Relaxed crystal structures

ScTaS2 (P-6m2), relaxed in r2SCAN:
{"group": "P-6m2", "cell": {"a": 3.331, "c": 6.806}, "sites": [["Ta", "1a", 0, 0, 0], ["Sc", "1b", 0, 0, 0.5], ["S", "2h", "1/3", "2/3", 0.2393]]}

TaMoS4 (Cm), relaxed in r2SCAN:
{"group": "Cm", "cell": {"a": 12.761, "b": 3.275, "c": 5.678, "beta": 98.62}, "sites": [["Ta", "2a", 0, 0, 0], ["Mo", "2a", -0.0001, 0.5, 0.5058], ["S", "2a", 0.1208, 0, 0.3816], ["S", "2a", 0.8791, 0, 0.3001], ["S", "2a", 0.1228, 0.5, 0.8756], ["S", "2a", 0.877, 0.5, 0.7928]]}

TaHS (R-3m), relaxed in r2SCAN:
{"group": "R-3m", "cell": {"a": 3.224, "c": 27.501}, "sites": [["Ta", "6c", 0, 0, 0.3833], ["S", "6c", 0, 0, 0.107], ["H", "6c", 0, 0, 0.3104]]}

TaHS (P-3m1), relaxed in r2SCAN:
{"group": "P-3m1", "cell": {"a": 3.175, "c": 9.5}, "sites": [["Ta", "2d", "1/3", "2/3", 0.1517], ["S", "2d", "1/3", "2/3", 0.6789], ["H", "2d", "1/3", "2/3", 0.9459]]}

TaHS (P-3m1), relaxed in r2SCAN:
{"group": "P-3m1", "cell": {"a": 3.238, "c": 9.265}, "sites": [["Ta", "2d", "1/3", "2/3", 0.1427], ["S", "2d", "1/3", "2/3", 0.685], ["H", "2c", 0, 0, 0.0991]]}

TaHS (P-3m1), relaxed in PBEsol:
{"group": "P-3m1", "cell": {"a": 3.208, "c": 9.102}, "sites": [["Ta", "2d", "1/3", "2/3", 0.1442], ["S", "2d", "1/3", "2/3", 0.6799], ["H", "2c", 0, 0, 0.0955]]}

Ti2TaS3 (P-6m2), relaxed in r2SCAN:
{"group": "P-6m2", "cell": {"a": 3.269, "c": 9.689}, "sites": [["Ta", "1a", 0, 0, 0], ["Ti", "2g", 0, 0, 0.3349], ["S", "2h", "1/3", "2/3", 0.1707], ["S", "1f", "2/3", "1/3", 0.5]]}

TaMoS4 (Pm), relaxed in r2SCAN:
{"group": "Pm", "cell": {"a": 6.586, "b": 3.275, "c": 5.678, "beta": 106.88}, "sites": [["Ta", "1a", 0, 0, 0], ["Mo", "1b", 0.0003, 0.5, 0.5061], ["S", "1a", 0.2421, 0, 0.4224], ["S", "1a", 0.7584, 0, 0.2597], ["S", "1b", 0.2465, 0.5, 0.9174], ["S", "1b", 0.7541, 0.5, 0.7514]]}
